Relaxed surfaces of WFeP (Pnma)

Miller indices refer to the conventional cell with roughly a = 5.8 Å, b = 3.6 Å, c = 6.7 Å. A slab's termination, or an adsorbate's site, needn't be the most stable one. Unless it was free, the lattice is the bulk crystal's, which may come from another functional.

A (112) slab (20 Fe, 20 P and 20 W atoms), relaxed in PBEsol:
60
Lattice="6.8766 0 0 -3.0078 9.0904 0 0 0 24.9958" pbc="T T F"
P 2.903 5.758 7.273
P 2.139 2.163 7.432
P -0.479 4.433 7.428
Fe 0.821 6.217 7.513
W 4.053 3.786 7.869
Fe 1.433 0.12 7.999
Fe 4.059 1.13 8.109
W 2.777 8.09 8.109
W -0.355 2.026 8.221
P 0.256 8.124 8.215
W -1.808 6.417 8.36
Fe 1.514 4.061 8.51
Fe -0.792 4.224 9.674
P 0.291 0.172 9.805
P 4.69 2.437 9.806
W 2.26 1.845 9.916
W 1.154 6.315 9.922
Fe -0.866 8.215 10.241
Fe 3.636 7.163 10.317
W 3.507 4.545 10.355
W 1.614 8.99 10.351
P 1.07 3.823 10.69
Fe -0.334 1.983 10.82
P -1.355 6.063 10.786
Fe 4.156 2.177 11.89
P 2.765 0.43 12.003
P 2.287 7.181 12.066
W -2.633 8.799 12.273
W -0.923 4.152 12.395
Fe 1.692 5.073 12.377
Fe 4.111 6.121 12.619
W -0.151 7.042 12.6
W 1.559 2.395 12.722
P 3.516 4.013 12.93
P 6.046 1.673 12.993
Fe 1.647 9.016 13.106
Fe 2.268 0.12 14.176
P 0.281 5.131 14.21
P -2.144 7.37 14.306
W 4.189 2.203 14.645
W 2.296 6.649 14.64
Fe 2.167 4.031 14.679
Fe -0.207 2.979 14.754
W 6.551 0.258 15.079
W 4.649 4.878 15.074
P 1.643 1.932 15.191
P 1.113 8.757 15.19
Fe -0.281 6.969 15.322
Fe 4.289 7.133 16.486
W 0.734 4.776 16.636
W 2.289 0.077 16.775
P 5.547 3.07 16.781
Fe 4.752 0.973 16.887
W 3.026 3.104 16.886
Fe 0.501 1.983 16.997
W 1.75 7.408 17.126
Fe 4.982 4.976 17.482
P -0.594 6.761 17.568
P 3.665 9.03 17.563
P 2.9 5.436 17.723

A (210) slab (20 Fe, 20 P and 20 W atoms), relaxed in PBEsol:
60
Lattice="6.663 0 0 0 9.3377 0 0 0 25.1819" pbc="T T F"
P 0.839 0.336 7.352
P 2.492 5.005 7.352
W 2.104 2.515 7.854
W 1.227 7.184 7.854
Fe 0.366 4.502 8.009
Fe 2.965 9.171 8.009
Fe 6.278 2.085 8.177
Fe 3.716 6.754 8.177
P 4.214 1.551 8.522
W 4.516 4.025 8.518
P 5.78 6.219 8.522
W 5.478 8.694 8.518
P 0.759 3.162 9.722
P 2.572 7.831 9.722
W 1.162 0.598 9.843
W 2.17 5.267 9.843
Fe 2.906 2.619 10.246
Fe 0.425 7.288 10.246
Fe 3.786 0.218 10.376
Fe 6.208 4.887 10.376
W 5.485 2.195 10.719
W 4.509 6.864 10.719
P 4.131 4.38 10.974
P 5.864 9.049 10.974
P 2.516 1.304 11.937
P 0.815 5.973 11.937
W 1.14 3.47 12.145
W 2.192 8.139 12.145
Fe 0.433 0.833 12.521
Fe 2.899 5.502 12.521
Fe 3.764 3.046 12.661
Fe 6.23 7.714 12.661
W 4.471 0.408 13.037
W 5.523 5.077 13.037
P 5.848 2.574 13.245
P 4.147 7.243 13.245
P 2.532 4.167 14.208
P 0.799 8.836 14.208
W 2.154 1.683 14.463
W 1.178 6.352 14.463
Fe 0.455 3.66 14.806
Fe 2.877 8.329 14.806
Fe 6.238 1.259 14.936
Fe 3.757 5.928 14.936
W 4.493 3.28 15.339
W 5.501 7.949 15.339
P 4.091 0.716 15.46
P 5.904 5.385 15.46
P 0.883 2.328 16.66
W 2.147 4.522 16.664
P 2.449 6.997 16.66
W 1.184 9.191 16.664
Fe 2.947 1.793 17.005
Fe 0.385 6.462 17.005
Fe 6.297 4.045 17.173
Fe 3.698 8.714 17.173
W 5.436 1.363 17.328
W 4.559 6.032 17.328
P 4.171 3.543 17.83
P 5.824 8.211 17.83

A (211) slab (20 Fe, 20 P and 20 W atoms), relaxed in PBEsol:
60
Lattice="7.5958 0 0 -3.5024 8.656 0 0 0 25.099" pbc="T T F"
Fe 6.205 0.582 7.726
P 1.12 4.872 7.792
P 4.116 1.115 8.011
P 4.941 4.655 8.011
Fe -0.837 5.884 8.196
W 4.322 7.135 8.195
P 0.613 0.934 8.403
W 2.258 2.646 8.385
W -0.625 3.164 8.409
Fe -1.078 8.364 8.363
W 1.345 7.264 8.615
Fe 3.008 4.97 9.095
Fe 4.61 2.925 9.512
W 6.057 0.777 9.992
P -0.674 7.032 10.044
W 0.596 4.82 10.284
P 3.157 6.905 10.283
Fe -2.605 8.166 10.334
Fe 0.825 2.074 10.447
W 5.27 5.339 10.416
W 3.301 0.828 10.554
P 2.662 3.348 10.652
P -1.121 3.178 10.8
Fe 1.23 7.285 11.269
Fe 2.867 5.303 11.714
P 1.169 0.791 12.173
W 4.387 3.03 12.23
P 4.954 0.581 12.367
Fe 6.782 1.83 12.483
W -1.215 7.18 12.471
Fe -0.937 4.461 12.616
W 3.557 7.767 12.628
P 0.891 5.71 12.732
W 1.458 3.261 12.87
P 4.675 5.5 12.926
Fe 2.978 0.988 13.385
Fe 1.112 7.662 13.83
P -0.631 3.113 14.3
P 3.182 2.943 14.447
W 2.543 5.464 14.545
W 0.575 0.952 14.683
Fe 5.02 4.217 14.652
W 5.248 1.471 14.815
Fe -2.649 6.781 14.765
P -0.815 8.042 14.816
W -0.212 5.515 15.107
P 3.016 7.915 15.055
Fe 1.235 3.366 15.587
Fe 2.836 1.321 16.004
W 0.997 7.683 16.484
W -1.127 3.128 16.69
W 3.586 3.645 16.714
P 5.232 5.357 16.696
Fe 3.421 6.583 16.736
Fe 6.682 0.407 16.903
W -1.98 7.812 16.904
P 0.903 1.636 17.088
P 1.729 5.176 17.088
P 4.725 1.419 17.307
Fe -0.36 5.709 17.373

A (212) slab (24 Fe, 24 P and 24 W atoms), relaxed in PBEsol:
72
Lattice="8.8533 0 0 3.8387 8.5122 0 0 0 25.8787" pbc="T T F"
P 11.65 7.499 7.302
W 9.29 0.997 7.72
Fe 6.782 0.811 8.023
P 2.136 2.902 8.141
P 5.615 5.061 8.103
Fe 4.937 7.236 8.103
W 3.089 5.202 8.163
Fe 2.743 0.74 8.452
W 4.548 2.795 8.696
Fe 9.932 6.835 8.674
P 4.849 0.211 8.781
P 7.783 2.394 9.107
W 7.325 6.584 9.157
W 9.269 4.414 9.259
W 11.933 8.172 9.834
Fe 6.587 4.016 9.868
Fe 1.027 1.8 9.959
P 5.516 8.096 10.007
Fe 2.748 3.647 10.341
P 11.024 5.867 10.297
Fe 6.148 1.479 10.365
W 4.597 5.682 10.364
W 3.485 1.073 10.907
P 4.869 3.233 11.066
W 9.228 7.571 11.086
P 7.833 5.318 11.162
W 8.088 2.785 11.689
Fe 6.577 7.07 11.695
Fe 9.862 4.873 11.809
P 1.651 2.694 11.947
P 7.233 0.464 12.077
W 0.778 0.329 12.229
Fe 11.639 6.796 12.19
Fe 6.115 4.59 12.341
P 4.871 6.382 12.849
W 3.455 4.283 12.893
W 5.398 1.968 12.986
P 7.821 8.381 13.03
Fe 2.738 1.661 13.538
W 8.075 5.922 13.65
Fe 9.906 7.967 13.689
P 10.473 5.787 13.802
P 7.202 3.557 13.932
Fe 7.845 1.378 14.07
W 9.619 3.466 14.189
Fe 6.115 7.693 14.184
P 1.02 0.933 14.717
P 3.984 3.018 14.813
W 3.464 7.192 14.793
W 5.368 5.178 14.972
W 4.257 0.569 15.515
Fe 6.105 2.603 15.538
Fe 2.706 4.772 15.513
P 6.682 0.384 15.582
Fe 7.826 4.451 15.92
P 7.176 6.667 15.871
Fe 2.266 2.235 16.011
W 9.613 6.591 16.045
W 8.438 1.836 16.62
W 5.367 8.179 16.722
P 9.924 3.857 16.772
P 4.004 6.04 17.098
W 4.305 3.456 17.183
Fe 11.614 7.928 17.205
Fe 6.111 5.51 17.427
W 5.765 1.049 17.715
P 6.717 3.349 17.738
P 3.239 1.19 17.776
Fe 7.755 7.527 17.776
Fe 10.925 5.44 17.856
W 8.417 5.253 18.159
P 9.895 7.264 18.577

A (310) slab (24 Fe, 24 P and 24 W atoms), relaxed in PBEsol:
72
Lattice="6.663 0 0 0 12.3977 0 0 0 25.6058" pbc="T T F"
P 2.522 10.292 7.478
W 1.24 0.003 7.818
Fe 3.584 12.172 8.167
Fe 0.356 10.11 8.297
P 0.814 5.954 8.363
W 2.045 8.097 8.478
P 5.677 11.97 8.49
Fe 6.251 7.809 8.931
W 4.527 9.759 8.893
P 2.624 1.673 8.953
W 1.262 3.655 9.233
Fe 2.944 5.607 9.164
P 4.175 7.374 9.368
Fe 3.807 3.372 9.728
W 5.481 5.273 9.747
Fe 0.39 0.968 9.812
W 2.146 11.247 9.977
P 5.865 2.822 10.177
P 0.748 9.164 10.227
W 4.421 0.722 10.429
Fe 6.193 11.013 10.531
W 1.15 6.677 10.809
Fe 2.884 8.743 10.828
P 2.549 4.581 11.075
P 4.141 10.611 11.211
Fe 3.769 6.412 11.436
W 5.476 8.427 11.414
W 2.212 2.058 11.511
Fe 0.447 4.154 11.652
P 0.812 12.377 11.778
P 5.844 6.035 12.1
Fe 6.238 1.782 12.192
W 4.517 3.813 12.199
W 1.127 9.935 12.543
Fe 2.912 11.981 12.47
P 2.509 7.765 12.731
P 4.154 1.414 12.875
Fe 3.751 9.595 13.136
W 5.536 11.641 13.063
W 2.146 5.366 13.407
Fe 0.425 7.397 13.414
P 0.819 3.144 13.506
P 5.851 9.2 13.828
Fe 6.216 5.025 13.954
W 4.451 7.121 14.095
W 1.187 0.751 14.191
Fe 2.894 2.767 14.17
P 2.522 10.965 14.395
P 4.114 4.598 14.531
Fe 3.779 0.436 14.778
W 5.513 2.501 14.796
Fe 0.47 10.563 15.075
W 2.242 8.457 15.177
P 5.915 0.015 15.379
P 0.798 6.357 15.428
W 4.517 10.33 15.628
Fe 6.273 8.211 15.794
W 1.182 3.906 15.859
Fe 2.856 5.807 15.878
P 2.488 1.805 16.238
Fe 3.719 3.572 16.442
W 5.401 5.523 16.373
Fe 0.412 1.37 16.674
P 4.039 7.506 16.653
W 2.136 11.817 16.713
W 4.618 1.082 17.128
P 0.986 9.607 17.116
P 5.849 3.225 17.243
Fe 6.307 11.466 17.309
Fe 3.079 9.404 17.439
W 5.423 9.176 17.788
P 4.141 11.285 18.128

A (021) slab (24 Fe, 24 P and 24 W atoms), relaxed in PBEsol:
72
Lattice="5.8297 0 0 0 13.816 0 0 0 25.0677" pbc="T T F"
P 4.511 12.119 7.522
P 4.848 3.908 7.554
Fe 0.959 11.798 7.75
P 1.587 0.202 7.875
W 2.845 5.228 8.123
Fe 3.766 0.303 8.249
W 5.452 6.188 8.329
Fe 2.134 7.819 8.342
P 4.264 8.408 8.289
W 0.015 1.925 8.545
P 1.345 9.829 8.609
W 3.098 2.786 8.893
Fe 5.017 10.431 8.937
Fe 0.769 4.299 9.116
W 2.724 11.947 9.244
W 5.713 12.944 9.534
P 1.572 6.413 9.812
Fe 3.75 6.772 9.914
Fe 2.062 0.599 10.064
P 4.243 1.001 10.225
W 0.102 8.306 10.197
W 3.052 9.253 10.378
P 1.296 2.622 10.599
Fe 4.992 3.023 10.723
W 2.823 4.539 10.928
Fe 0.819 10.761 10.864
P 4.51 11.141 10.956
W 5.628 5.534 11.27
P 1.6 12.758 11.428
Fe 3.747 13.146 11.561
Fe 2.072 7.101 11.824
P 4.234 7.492 11.95
W 0.154 0.841 12.011
W 3.062 1.865 12.291
P 1.338 9.1 12.303
Fe 4.979 9.474 12.425
Fe 0.851 3.379 12.643
P 4.492 3.753 12.765
W 2.768 10.988 12.776
P 1.595 5.361 13.118
W 5.676 12.012 13.057
Fe 3.758 5.752 13.244
Fe 2.082 13.523 13.507
P 4.23 0.095 13.64
W 0.202 7.319 13.798
P 1.32 1.712 14.111
W 3.006 8.315 14.139
Fe 5.011 2.092 14.204
Fe 0.838 9.83 14.345
P 4.534 10.232 14.469
W 2.777 3.6 14.69
P 1.586 11.852 14.842
W 5.728 4.547 14.87
Fe 3.767 12.254 15.004
Fe 2.08 6.081 15.153
P 4.258 6.44 15.256
W 0.117 13.725 15.533
W 3.105 0.906 15.824
Fe 5.06 8.554 15.951
Fe 0.813 2.422 16.131
W 2.731 10.067 16.175
P 4.485 3.024 16.458
W 5.814 10.928 16.523
Fe 3.696 5.035 16.726
W 0.378 6.665 16.738
P 1.566 4.445 16.779
Fe 2.063 12.551 16.818
W 2.984 7.625 16.945
P 4.243 12.651 17.192
Fe 4.871 1.055 17.318
P 1.319 0.734 17.546
P 0.982 8.945 17.513

A (301) slab (24 Fe, 24 P and 24 W atoms), relaxed in PBEsol:
72
Lattice="3.6472 0 0 0 20.8216 0 0 0 25.9812" pbc="T T F"
P 2.735 2.785 7.396
Fe 0.912 1.568 7.492
Fe 2.735 4.966 7.88
W 2.735 7.376 7.908
P 2.735 11.741 8.082
P 2.735 16.269 8.168
W 0.912 18.057 8.451
P 0.912 20.518 8.557
Fe 0.912 6.301 8.941
P 0.912 8.706 8.919
W 2.735 13.964 8.942
W 0.912 3.621 9.009
Fe 2.735 9.828 9.304
W 2.735 1.236 9.398
Fe 0.912 15.814 9.363
Fe 2.735 19.393 9.425
W 0.912 11.699 9.751
P 2.735 5.188 9.951
W 2.735 7.519 10.615
P 0.912 13.969 10.564
Fe 0.912 20.667 10.855
P 0.912 2.038 10.989
W 0.912 17.91 10.976
Fe 2.735 3.344 11.135
Fe 0.912 9.402 11.066
W 2.735 15.753 11.238
P 2.735 10.73 11.301
Fe 2.735 12.972 11.425
W 0.912 5.325 11.575
P 2.735 19.559 11.642
P 0.912 7.608 12.384
W 2.735 1.018 12.536
Fe 0.912 14.264 12.726
W 0.912 11.565 12.798
Fe 0.912 3.011 12.95
P 0.912 16.467 12.918
Fe 2.735 17.811 13.032
P 2.735 4.354 13.064
W 2.735 9.256 13.184
Fe 2.735 6.557 13.255
W 0.912 19.803 13.446
P 2.735 13.213 13.597
P 0.912 1.262 14.339
W 2.735 15.496 14.407
Fe 0.912 7.85 14.556
W 0.912 5.068 14.744
P 0.912 10.092 14.68
Fe 0.912 17.478 14.846
Fe 2.735 11.42 14.915
W 2.735 2.912 15.006
P 2.735 18.784 14.992
Fe 2.735 0.155 15.126
P 2.735 6.853 15.417
W 0.912 13.303 15.366
P 0.912 15.634 16.03
W 2.735 9.122 16.23
Fe 0.912 1.429 16.556
Fe 2.735 5.008 16.618
W 0.912 19.586 16.583
Fe 0.912 10.993 16.678
W 0.912 6.858 17.04
Fe 2.735 14.52 17.04
W 2.735 17.201 16.972
P 2.735 12.116 17.062
P 2.735 0.303 17.425
W 2.735 2.764 17.531
P 0.912 4.553 17.813
P 0.912 9.081 17.9
W 0.912 13.445 18.073
Fe 0.912 15.856 18.101
Fe 2.735 19.254 18.489
P 0.912 18.036 18.585

A (311) slab (28 Fe, 28 P and 28 W atoms), relaxed in PBEsol:
84
Lattice="7.5958 0 0 2.3423 11.2295 0 0 0 26.1739" pbc="T T F"
P 5.205 9.115 7.397
P 9.007 8.961 7.623
Fe 3.257 10.059 7.567
P 0.455 0.898 7.793
W 2.815 0.498 8.045
Fe 2.643 4.814 8.079
W 3.47 7.52 8.233
W 6.277 7.023 8.339
P 8.237 5.551 8.384
Fe 7.074 9.529 8.518
P 4.67 5.283 8.6
W 4.289 2.824 8.808
Fe 6.542 4.22 8.786
P 4.992 0.424 9.066
W 1.501 2.746 9.098
Fe 6.687 1.757 9.155
Fe 8.664 7.637 9.36
W 9.418 10.339 9.733
W 4.565 9.682 9.805
W 2.541 5.511 10.204
Fe 3.055 0.928 10.311
P 6.718 8.254 10.332
Fe 4.87 6.912 10.419
P 2.909 8.053 10.546
P 7.031 3.267 10.669
Fe 4.984 4.368 10.771
W 7.336 5.766 10.786
P 3.193 3.079 10.967
Fe 6.999 10.317 10.978
W 0.646 1.024 11.29
W 5.315 1.615 11.367
Fe 1.277 3.709 11.824
W 8.48 8.19 11.99
P 5.013 10.888 12.001
Fe 3.142 9.642 12.088
P 8.798 10.756 12.168
P 5.215 5.947 12.359
Fe 3.244 7.063 12.488
W 5.56 8.489 12.502
P 1.432 5.81 12.615
Fe 2.885 1.817 12.714
W 6.408 3.794 13.026
W 3.53 4.409 13.148
Fe 7.053 6.386 13.46
P 0.91 2.393 13.559
Fe 6.694 1.14 13.685
W 6.721 10.944 13.672
P 4.723 2.256 13.815
P 3.482 8.677 14.006
Fe 9.138 9.791 14.086
W 1.458 0.013 14.184
P 7.267 8.544 14.173
Fe 1.066 4.494 14.35
W 4.623 6.588 14.806
W 1.696 7.179 14.884
P 6.745 5.124 15.207
Fe 5.281 9.115 15.196
W 2.602 2.437 15.388
Fe 4.954 3.835 15.403
P 2.907 4.936 15.505
P 7.029 0.15 15.628
Fe 5.068 1.291 15.755
P 5.562 11.179 15.842
Fe 6.883 7.275 15.863
W 7.397 2.692 15.97
W 2.862 9.094 16.441
W 7.715 9.751 16.369
Fe 1.274 0.566 16.814
Fe 3.251 6.446 17.019
W 8.437 5.457 17.075
P 4.946 7.779 17.108
Fe 3.396 3.983 17.388
W 5.649 5.379 17.366
P 5.268 2.92 17.574
Fe 5.206 9.903 17.656
W 3.661 1.18 17.834
P 1.701 2.652 17.79
W 6.468 0.683 17.941
Fe 7.295 3.389 18.095
W 7.123 7.705 18.129
P 1.887 7.305 18.381
Fe 9.024 9.373 18.607
P 3.274 10.471 18.551
P 7.075 10.317 18.777

A (013) slab (24 Fe, 24 P and 24 W atoms), relaxed in PBEsol:
72
Lattice="5.8297 0 0 0 12.8106 0 0 0 25.1174" pbc="T T F"
P 1.276 1.574 7.465
P 1.639 7.98 7.465
W 2.796 5.777 7.668
W 0.119 12.183 7.668
Fe 0.921 3.846 7.824
Fe 1.993 10.251 7.824
P 4.558 4.099 7.92
P 4.186 10.505 7.92
Fe 4.973 1.871 8.018
Fe 3.772 8.277 8.018
W 5.71 6.389 8.266
W 3.034 12.794 8.266
W 2.718 2.748 9.113
W 0.197 9.153 9.113
Fe 0.82 0.826 9.623
P 1.548 5.011 9.569
Fe 2.095 7.231 9.623
P 1.367 11.417 9.569
P 4.491 1.02 9.943
Fe 3.741 5.21 9.854
P 4.253 7.425 9.943
Fe 5.004 11.616 9.854
W 5.638 3.312 10.148
W 3.107 9.718 10.148
W 0.148 6.077 11.15
W 2.766 12.482 11.15
P 1.584 1.922 11.387
P 1.331 8.327 11.387
Fe 2.086 4.099 11.487
Fe 0.828 10.505 11.487
Fe 3.73 2.112 11.692
Fe 5.015 8.517 11.692
P 4.24 4.325 11.879
P 4.504 10.73 11.879
W 5.674 0.194 12.069
W 3.07 6.599 12.069
W 0.155 2.921 13.049
W 2.759 9.327 13.049
P 1.326 5.196 13.239
P 1.589 11.601 13.239
Fe 2.1 1.003 13.425
Fe 0.815 7.409 13.425
Fe 5.001 5.421 13.63
Fe 3.743 11.826 13.63
P 4.246 1.193 13.731
P 4.498 7.598 13.731
W 3.063 3.443 13.967
W 5.681 9.849 13.967
W 2.723 6.208 14.969
W 0.192 12.613 14.969
P 1.338 2.095 15.174
P 1.577 8.5 15.174
Fe 0.826 4.31 15.264
Fe 2.089 10.715 15.264
Fe 5.01 2.289 15.495
P 4.462 4.509 15.549
Fe 3.734 8.695 15.495
P 4.282 10.914 15.549
W 3.111 0.367 16.004
W 5.633 6.772 16.004
W 2.795 3.132 16.852
W 0.119 9.537 16.852
Fe 0.857 1.244 17.099
Fe 2.058 7.649 17.099
P 1.644 5.421 17.198
P 1.271 11.826 17.198
Fe 3.836 5.675 17.294
Fe 4.908 12.08 17.294
W 5.711 3.743 17.45
W 3.034 10.148 17.45
P 4.553 1.541 17.652
P 4.191 7.946 17.652

A (101) slab (12 Fe, 12 P and 12 W atoms), relaxed in PBEsol:
36
Lattice="3.6472 0 0 0 8.8533 0 0 0 26.637" pbc="T T F"
P 0.912 6.719 7.298
W 2.735 8.537 7.662
W 0.912 4.308 7.833
P 0.912 1.349 7.942
Fe 2.735 2.401 8.097
Fe 2.735 6.162 8.593
Fe 0.912 7.819 9.307
P 2.735 4.043 9.464
Fe 0.912 2.687 9.852
W 2.735 0.774 10.188
W 0.912 5.405 10.465
P 2.735 7.182 10.504
P 0.912 1.64 11.772
W 2.735 3.458 11.773
W 0.912 8.105 11.993
Fe 2.735 6.117 12.42
P 0.912 4.86 12.847
Fe 2.735 1.061 12.975
Fe 0.912 2.777 13.662
P 2.735 7.832 13.789
Fe 0.912 6.575 14.217
W 2.735 4.587 14.644
W 0.912 0.381 14.864
P 2.735 2.199 14.865
P 0.912 5.51 16.133
W 2.735 7.287 16.172
W 0.912 3.065 16.449
Fe 2.735 1.152 16.785
P 0.912 8.649 17.173
Fe 2.735 4.873 17.33
Fe 0.912 6.53 18.044
Fe 0.912 1.437 18.54
P 2.735 2.489 18.695
W 2.735 8.384 18.804
W 0.912 4.155 18.975
P 2.735 5.973 19.339

A (121) slab (28 Fe, 28 P and 28 W atoms), relaxed in PBEsol:
84
Lattice="8.8533 0 0 -1.1758 9.5026 0 0 0 27.2183" pbc="T T F"
Fe 6.199 2.959 7.742
P 5.243 1.01 7.768
Fe 3.308 2.237 7.932
P 1.626 0.372 8.192
P 4.987 6.303 8.431
W 7.992 0.557 8.609
P 2.218 3.96 8.844
W 7.07 5.162 8.839
W 4.201 8.471 8.934
P 7.935 2.904 9.083
W 4.685 3.971 9.215
Fe 1.633 8.147 9.221
P -0.051 6.79 9.404
Fe 6.611 7.537 9.375
Fe 1.155 2.142 9.527
W 3.499 1.036 9.813
Fe 6.079 1.628 9.837
W 3.038 5.998 9.969
W 0.41 4.525 10.46
W -0.384 9.082 10.48
P 5.927 9.275 10.628
Fe 6.65 3.883 10.853
Fe 2.77 3.418 11.02
P 2.814 8.319 11.001
Fe 4.875 7.512 11.237
P 4.854 2.658 11.348
Fe 1.077 7.005 11.414
W 8.132 1.876 11.517
W 7.253 6.357 11.498
P 1.697 1.65 11.648
W 4.63 5.03 12.095
W 5.361 0.477 12.233
P 2.174 5.205 12.208
Fe 1.542 9.377 12.446
Fe 6.631 8.849 12.641
P 7.845 4.184 12.653
Fe 1.036 3.447 12.904
P -0.176 8.089 12.897
Fe 6.143 2.921 13.175
P 5.486 7.09 13.348
W 3.074 7.308 13.298
W 3.479 2.337 13.41
W 0.36 5.913 13.808
W 0.764 0.943 13.921
P 7.206 1.161 13.87
Fe 6.549 5.33 14.043
P 4.014 0.162 14.322
Fe 2.803 4.804 14.314
P 4.847 4.067 14.565
Fe 4.886 8.905 14.577
Fe 1.121 8.376 14.772
P 1.665 3.046 15.01
W 7.331 7.774 14.985
W 8.062 3.221 15.123
P 2.141 6.6 15.571
W 5.44 1.894 15.721
W 4.56 6.375 15.701
Fe 2.761 1.246 15.804
P 7.838 5.593 15.871
Fe 7.817 0.739 15.981
Fe 1.069 4.833 16.198
P -0.151 9.435 16.217
Fe 6.042 4.368 16.365
P 5.589 8.479 16.59
W 3.047 8.672 16.738
W 3.429 3.726 16.758
W 0.8 2.252 17.249
Fe 6.613 6.623 17.381
W 0.34 7.215 17.406
Fe 2.684 6.109 17.692
Fe 6.081 0.714 17.843
P 3.89 1.461 17.815
Fe 2.206 0.104 17.997
W 8.007 4.28 18.003
P 4.758 5.347 18.136
W 7.315 9.283 18.285
W 5.622 3.089 18.379
P 1.621 4.29 18.375
W 4.7 7.693 18.61
P 7.705 1.947 18.787
P 2.212 7.879 19.027
Fe 0.531 6.014 19.286
Fe 6.493 5.292 19.477
P 7.449 7.241 19.45

A (011) slab (16 Fe, 16 P and 16 W atoms), relaxed in PBEsol:
48
Lattice="5.8297 0 0 0 7.5958 0 0 0 26.7194" pbc="T T F"
P 1.675 0.641 7.424
P 1.24 4.439 7.424
Fe 3.874 0.888 7.735
Fe 4.871 4.686 7.735
W 0.145 2.391 8.332
W 2.77 6.189 8.332
W 3.061 3.276 8.724
W 5.684 7.074 8.724
Fe 2.112 0.842 9.605
Fe 0.803 4.64 9.605
P 4.239 1.191 9.801
P 4.506 4.989 9.801
P 1.349 2.658 10.561
P 1.566 6.456 10.561
Fe 5.019 2.988 10.734
Fe 3.725 6.786 10.734
W 0.162 0.574 11.468
W 2.753 4.372 11.468
W 3.085 1.503 12.022
W 5.66 5.301 12.022
Fe 0.821 2.87 12.765
Fe 2.094 6.668 12.765
P 4.497 3.206 12.955
P 4.247 7.004 12.955
P 1.332 0.888 13.765
P 1.582 4.685 13.765
Fe 5.009 1.224 13.955
Fe 3.736 5.022 13.955
W 2.745 2.59 14.697
W 0.17 6.388 14.697
W 5.668 3.52 15.251
W 3.077 7.318 15.251
Fe 0.81 1.105 15.985
Fe 2.105 4.903 15.985
P 4.481 1.435 16.159
P 4.264 5.233 16.159
P 1.591 2.902 16.918
P 1.324 6.7 16.918
Fe 3.718 3.252 17.115
Fe 5.027 7.05 17.115
W 2.769 0.817 17.996
W 0.146 4.615 17.996
W 5.685 1.703 18.387
W 3.06 5.5 18.387
Fe 1.956 3.205 18.984
Fe 0.959 7.003 18.984
P 4.155 3.452 19.295
P 4.589 7.25 19.295

A (213) slab (28 Fe, 28 P and 28 W atoms), relaxed in PBEsol:
84
Lattice="9.3377 0 0 -0.7905 9.5424 0 0 0 26.1038" pbc="T T F"
P 8.58 2.87 7.307
P 1.053 6.476 7.446
P 1.302 0.192 7.709
Fe 0.897 4.355 7.746
Fe -0.557 7.807 8.054
W 8.133 0.5 8.196
W 8.189 5.322 8.195
P 6.751 7.641 8.675
W 3.319 1.142 8.765
Fe 0.73 2.087 8.826
Fe 1.865 8.122 8.761
P 5.806 1.341 8.868
P 2.564 3.452 8.945
W 2.962 5.85 8.959
Fe 7.597 2.756 9.3
W 4.49 8.445 9.431
Fe 5.697 5.967 9.494
W 4.928 3.512 9.667
W -0.177 9.226 10.116
Fe 8.29 6.656 10.22
W 0.502 4.39 10.258
P 7.178 4.624 10.371
Fe 7.266 0.482 10.47
P 2.336 9.203 10.622
P 9.029 1.934 10.739
W 1.482 6.786 10.933
Fe 4.849 1.103 10.968
P 4.131 6.47 10.993
W 2.286 1.945 11.101
Fe 3.026 4.493 11.201
W 6.378 7.644 11.565
Fe 5.488 5.02 11.839
W 6.875 2.64 11.906
Fe 3.716 8.334 12.025
P 4.389 3.01 12.07
P -0.535 7.747 12.16
P 6.171 0.193 12.459
W 8.188 5.285 12.484
Fe 1.205 9.093 12.496
Fe 0.197 2.946 12.609
P 1.338 4.841 12.59
W 8.697 0.372 12.706
W 3.489 5.91 13.398
P 1.511 1.441 13.513
Fe 2.652 3.336 13.495
W 3.998 0.998 13.62
P 6.016 6.09 13.645
Fe 0.854 6.732 13.608
P 2.594 8.077 13.944
P 7.798 3.272 14.033
Fe 7.68 7.491 14.078
W 5.312 3.642 14.198
Fe 6.699 1.262 14.265
W 5.018 8.181 14.538
Fe 9.161 1.789 14.902
W 0.563 4.337 15.003
Fe 7.338 5.179 15.136
P 7.265 9.355 15.111
W 0.577 9.039 15.17
P 3.158 4.348 15.364
P -0.278 6.622 15.482
Fe 4.921 5.8 15.634
P 5.009 1.658 15.733
W 2.347 1.892 15.846
Fe 3.106 9.169 15.883
W 2.235 6.599 15.988
W 7.259 2.771 16.437
Fe 6.49 0.316 16.61
W 6.906 7.38 16.673
Fe 4.59 3.526 16.803
W 9.225 0.433 17.144
P 0.285 2.83 17.159
P 6.381 4.941 17.236
Fe 2.119 4.196 17.278
W 8.868 5.141 17.339
Fe 0.194 7.703 17.343
P 4.645 8.184 17.429
W 3.998 0.96 17.909
W 4.054 5.782 17.908
Fe 2.616 8.018 18.05
Fe 1.952 1.928 18.357
P 1.547 6.09 18.395
P 1.005 9.349 18.658
P 3.606 3.412 18.797
